Relaxed structures: Fm-3m TbTe(100) on Fm-3m Cu(100)

4 cells of TbTe(100) on 13 of Cu(100), with [01-1] along [015]; the film is strained by +4.7% and +4.7% in the plane and −1.4% along its normal. The learned potential PET-MAD placed the film on the substrate, for up to three pairs of terminations. DFT then relaxed up to 6 Å on each side of the interface, with the rest of the substrate held and the rest of the film rigid, and the same atoms of each slab alone.

The interface (91 Cu, 16 Tb and 16 Te atoms), relaxed in r2SCAN+rVV10:
123
Lattice="-7.5718 -5.0479 0 5.0479 -7.5718 0 0 0 35.84" pbc="T T F"
Cu -2.524 -10.097 6.779
Cu 0 -10.097 6.779
Cu -5.048 -7.573 6.779
Cu -2.524 -7.573 6.779
Cu 0 -7.573 6.779
Cu 2.524 -7.573 6.779
Cu -5.048 -5.049 6.779
Cu -2.524 -5.049 6.779
Cu 0 -5.049 6.779
Cu 2.524 -5.049 6.779
Cu -2.524 -2.525 6.779
Cu 0 -2.525 6.779
Cu 0 -0.001 6.779
Cu -1.263 -11.359 8.497
Cu -3.787 -8.835 8.497
Cu -1.263 -8.835 8.497
Cu 1.261 -8.835 8.497
Cu -6.31 -6.311 8.497
Cu -3.787 -6.311 8.497
Cu -1.263 -6.311 8.497
Cu 1.261 -6.311 8.497
Cu 3.785 -6.311 8.497
Cu -3.787 -3.787 8.497
Cu -1.263 -3.787 8.497
Cu 1.261 -3.787 8.497
Cu -1.263 -1.263 8.497
Cu -2.523 -10.095 10.275
Cu 0.001 -10.095 10.275
Cu -5.047 -7.571 10.275
Cu -2.523 -7.571 10.275
Cu 0.001 -7.571 10.275
Cu 2.525 -7.571 10.275
Cu -7.571 -5.047 10.275
Cu -5.047 -5.047 10.275
Cu -2.523 -5.047 10.275
Cu 0.001 -5.047 10.275
Cu 2.525 -5.047 10.275
Cu -2.523 -2.523 10.275
Cu 0.001 -2.523 10.275
Cu -1.262 -11.358 12.029
Cu -3.786 -8.834 12.029
Cu -1.262 -8.834 12.029
Cu 1.262 -8.834 12.029
Cu -6.31 -6.31 12.029
Cu -3.786 -6.31 12.029
Cu -1.262 -6.31 12.029
Cu 1.262 -6.31 12.029
Cu 3.786 -6.31 12.029
Cu -3.786 -3.786 12.029
Cu -1.262 -3.786 12.029
Cu 1.262 -3.786 12.029
Cu -1.262 -1.262 12.029
Cu -2.526 -10.097 13.805
Cu -0.015 -10.097 13.807
Cu -5.048 -7.577 13.809
Cu -2.529 -7.572 13.806
Cu -0.004 -7.574 13.801
Cu 2.527 -7.554 13.808
Cu 5.042 -7.571 13.802
Cu -5.045 -5.053 13.802
Cu -2.518 -5.064 13.806
Cu 0.005 -5.043 13.804
Cu 2.523 -5.046 13.809
Cu -2.522 -2.522 13.795
Cu 0.018 -2.525 13.808
Cu 1.263 -8.821 15.538
Cu -3.783 -3.792 15.537
Cu -1.257 -3.786 15.548
Cu -1.282 -11.389 15.577
Cu -3.788 -8.836 15.584
Cu -1.296 -8.824 15.583
Cu -6.295 -6.295 15.581
Cu -3.798 -6.33 15.591
Cu -1.234 -6.327 15.58
Cu 1.244 -6.291 15.58
Cu 3.798 -6.277 15.6
Cu 1.284 -3.799 15.609
Cu -1.252 -1.266 15.55
Cu -0.001 -10.104 17.175
Cu 2.53 -7.567 17.214
Cu -2.512 -5.036 17.217
Cu -0.015 -2.535 17.251
Cu -2.495 -10.119 17.41
Cu 0.021 -7.637 17.402
Cu -5.064 -7.55 17.375
Cu -2.512 -7.548 17.365
Cu 2.506 -5.054 17.413
Cu -4.987 -5.016 17.414
Cu -0.022 -5.032 17.396
Cu -2.555 -2.5 17.373
Cu -0.024 -0.027 17.378
Tb -0.469 -9.622 19.756
Te -3.616 -8.992 19.77
Tb 3.308 -7.082 19.764
Tb -3.042 -5.835 19.763
Tb 0.808 -3.361 19.761
Te 0.125 -6.473 19.872
Te -6.182 -5.217 19.863
Te -2.36 -2.684 19.973
Tb -3.625 -8.991 22.84
Te -0.474 -9.644 22.91
Te 3.293 -7.084 22.914
Tb 0.128 -6.479 22.877
Te -3.018 -5.83 22.913
Tb -6.175 -5.222 22.873
Te 0.798 -3.335 22.912
Tb -2.35 -2.674 22.918
Te -3.638 -8.999 25.864
Te 0.148 -6.475 25.864
Te -6.162 -5.213 25.864
Te -2.376 -2.689 25.864
Tb -0.483 -9.631 26.063
Tb 3.302 -7.107 26.063
Tb -3.007 -5.845 26.063
Tb 0.779 -3.321 26.063
Tb -3.649 -9.005 28.746
Tb 0.137 -6.482 28.746
Tb -6.173 -5.22 28.746
Tb -2.388 -2.696 28.746
Te -0.496 -9.636 29.189
Te 3.29 -7.112 29.189
Te -3.02 -5.85 29.189
Te 0.766 -3.326 29.189

The strained slab of Fm-3m TbTe(100) alone (16 Tb and 16 Te atoms), relaxed in r2SCAN+rVV10:
32
Lattice="-7.5718 -5.0479 0 5.0479 -7.5718 0 0 0 23.04" pbc="T T F"
Te -3.579 -9.078 6.754
Te 0.106 -6.406 6.753
Te -6.205 -5.144 6.754
Te -2.315 -2.769 6.751
Tb -0.321 -9.536 7.245
Tb 3.159 -7.211 7.243
Tb -3.15 -5.947 7.245
Tb 0.938 -3.227 7.242
Tb -3.755 -8.81 9.848
Tb 0.285 -6.668 9.849
Tb -6.02 -5.401 9.85
Tb -2.499 -2.504 9.846
Te -0.62 -9.725 10.126
Te 3.456 -7.016 10.124
Te -2.852 -5.753 10.126
Te 0.645 -3.413 10.124
Te -3.635 -8.996 12.951
Te 0.151 -6.472 12.951
Te -6.159 -5.21 12.951
Te -2.373 -2.686 12.951
Tb -0.481 -9.628 13.149
Tb 3.305 -7.104 13.149
Tb -3.005 -5.842 13.149
Tb 0.781 -3.318 13.149
Tb -3.647 -9.002 15.832
Tb 0.139 -6.478 15.832
Tb -6.171 -5.216 15.832
Tb -2.385 -2.692 15.832
Te -0.494 -9.632 16.275
Te 3.292 -7.108 16.275
Te -3.018 -5.846 16.275
Te 0.768 -3.322 16.275
